Relaxed structures: P21/m MoTe2(001) on I4/mmm WSi2(101)

3 cells of MoTe2(001) on 5 of WSi2(101), with [100] along [1-3-1]; the film is strained by +4.4% and −2.7% in the plane and −1.0% along its normal. The learned potential PET-MAD placed the film on the substrate, for up to three pairs of terminations. DFT then relaxed up to 6 Å on each side of the interface, with the rest of the substrate held and the rest of the film rigid, and the same atoms of each slab alone.

The interface (12 Mo, 40 Si, 24 Te and 20 W atoms), relaxed in r2SCAN+rVV10:
96
Lattice="4.8054 4.2138 0 -6.4072 8.4275 0 0 0 38.4" pbc="T T F"
Si -1.598 3.053 7.409
Si 1.606 3.053 7.409
Si -3.2 7.267 7.409
Si 0.004 7.267 7.409
Si -1.598 11.481 7.409
W -3.201 4.827 8.353
W 0.003 4.827 8.353
W 3.206 4.827 8.353
W -4.803 9.04 8.353
W -1.599 9.04 8.353
Si 0.003 2.4 9.249
Si -4.803 6.614 9.249
Si -1.599 6.613 9.249
Si 1.605 6.613 9.249
Si -3.201 10.827 9.249
Si -1.6 4.21 10.241
Si 1.604 4.21 10.241
Si -3.202 8.424 10.241
Si 0.002 8.424 10.241
Si -1.6 12.637 10.241
W 1.602 1.793 11.271
W -3.203 6.007 11.271
W 0 6.007 11.271
W 3.204 6.007 11.271
W -1.602 10.22 11.271
Si 0.001 3.591 12.232
Si 3.204 3.591 12.232
Si -4.805 7.804 12.232
Si -1.601 7.804 12.232
Si 1.603 7.804 12.232
Si -0.003 1.204 13.222
Si -1.6 5.406 13.219
Si 1.604 5.41 13.22
Si -3.211 9.624 13.209
Si -0.003 9.625 13.208
W -1.602 2.998 14.241
W 1.594 3.008 14.23
W -3.21 7.205 14.188
W -0.001 7.204 14.203
W -1.609 11.437 14.207
Si -3.213 4.801 15.202
Si 0.004 4.79 15.238
Si 3.196 4.794 15.243
Si -4.82 9.011 15.209
Si -1.612 9.021 15.187
Si 0.04 2.39 16.222
Si -4.841 6.608 16.178
Si -1.593 6.606 16.157
Si 1.56 6.624 16.181
Si -3.158 10.834 16.164
W -3.199 8.376 17.028
W -0.03 8.387 17.063
W -1.611 4.167 17.172
W 1.584 4.167 17.21
W -1.577 12.597 17.188
Si 3.156 5.878 17.85
Si -3.241 5.93 17.896
Si 1.797 1.717 17.984
Si -0.055 5.98 18.035
Si -1.656 10.069 18.122
Te -1.735 3.357 19.925
Te 0.398 0.535 19.963
Te 1.703 4.055 20.447
Te -3.76 6.267 20.39
Te -0.416 6.724 20.676
Te -2.42 9.815 20.794
Mo -0.095 2.405 21.853
Mo -2.113 4.952 22.034
Mo -4.494 8.276 22.02
Mo 3.847 3.85 22.082
Mo 1.881 6.408 22.102
Mo -0.176 8.992 22.162
Te -2.217 7.438 23.449
Te 2.121 2.088 23.514
Te 0.091 4.725 23.537
Te -0.897 11.041 23.926
Te 3.529 5.554 24.07
Te 1.367 8.156 24.143
Te 1.48 3.596 27.059
Te -0.656 6.406 27.059
Te -2.792 9.215 27.059
Te -1.977 2.92 27.657
Te -4.112 5.729 27.657
Te -6.248 8.538 27.657
Mo 2.008 1.788 28.995
Mo -0.128 4.597 28.995
Mo -2.264 7.406 28.995
Mo 2.654 4.765 29.187
Mo 0.518 7.574 29.187
Mo -1.617 10.384 29.187
Te -0.298 2.235 30.556
Te -2.434 5.044 30.556
Te -4.57 7.854 30.556
Te 3.181 2.953 31.122
Te 1.045 5.762 31.122
Te -1.091 8.572 31.122

The strained slab of P21/m MoTe2(001) alone (12 Mo and 24 Te atoms), relaxed in r2SCAN+rVV10:
36
Lattice="4.8054 4.2138 0 -6.4072 8.4275 0 0 0 24" pbc="T T F"
Te 0.404 0.655 6.455
Te -1.732 3.464 6.455
Te -3.867 6.273 6.455
Te 1.736 4.123 7.045
Te -0.4 6.932 7.045
Te -2.536 9.741 7.045
Mo -0.137 2.453 8.386
Mo -2.273 5.262 8.386
Mo -4.408 8.071 8.386
Mo 4.019 3.722 8.599
Mo 1.883 6.531 8.599
Mo -0.253 9.34 8.599
Te 2.149 2.045 9.916
Te 0.013 4.854 9.916
Te -2.123 7.663 9.916
Te 3.489 5.527 10.53
Te 1.353 8.336 10.53
Te -0.782 11.145 10.53
Te 1.486 3.705 13.396
Te -0.65 6.514 13.396
Te -2.786 9.324 13.396
Te 0.164 0.22 13.995
Te -1.971 3.029 13.995
Te -4.107 5.838 13.995
Mo 2.013 1.896 15.332
Mo -0.122 4.706 15.332
Mo -2.258 7.515 15.332
Mo 2.66 4.874 15.525
Mo 0.524 7.683 15.525
Mo -1.612 10.492 15.525
Te -0.293 2.344 16.894
Te -2.429 5.153 16.894
Te -4.565 7.962 16.894
Te 3.186 3.062 17.46
Te 1.051 5.871 17.46
Te -1.085 8.68 17.46

The strained slab of P21/m MoTe2(001) alone (12 Mo and 24 Te atoms), relaxed in r2SCAN+rVV10:
36
Lattice="4.8054 4.2138 0 -6.4072 8.4275 0 0 0 24" pbc="T T F"
Te 1.351 3.358 6.451
Te -0.785 6.168 6.452
Te -2.921 8.977 6.452
Te 2.675 6.817 7.037
Te 0.539 9.626 7.038
Te -1.596 12.436 7.039
Mo 0.806 5.152 8.386
Mo -1.332 7.963 8.386
Mo -3.467 10.772 8.386
Mo 0.155 2.207 8.588
Mo -1.979 5.012 8.588
Mo -4.114 7.821 8.588
Te 3.094 4.749 9.916
Te 0.959 7.557 9.915
Te -1.177 10.367 9.916
Te -0.391 3.995 10.525
Te -2.527 6.803 10.524
Te -4.663 9.612 10.523
Te 1.594 5.796 13.395
Te -0.542 8.605 13.395
Te -2.677 11.415 13.395
Te 0.266 2.306 13.992
Te -1.87 5.115 13.992
Te -4.006 7.924 13.992
Mo 2.123 3.985 15.326
Mo -0.013 6.794 15.326
Mo -2.149 9.603 15.326
Mo -2.034 2.748 15.523
Mo -4.17 5.557 15.523
Mo -6.305 8.367 15.523
Te -0.185 4.425 16.884
Te -2.321 7.234 16.884
Te -4.456 10.043 16.884
Te 3.293 5.147 17.46
Te 1.157 7.956 17.46
Te -0.978 10.766 17.46
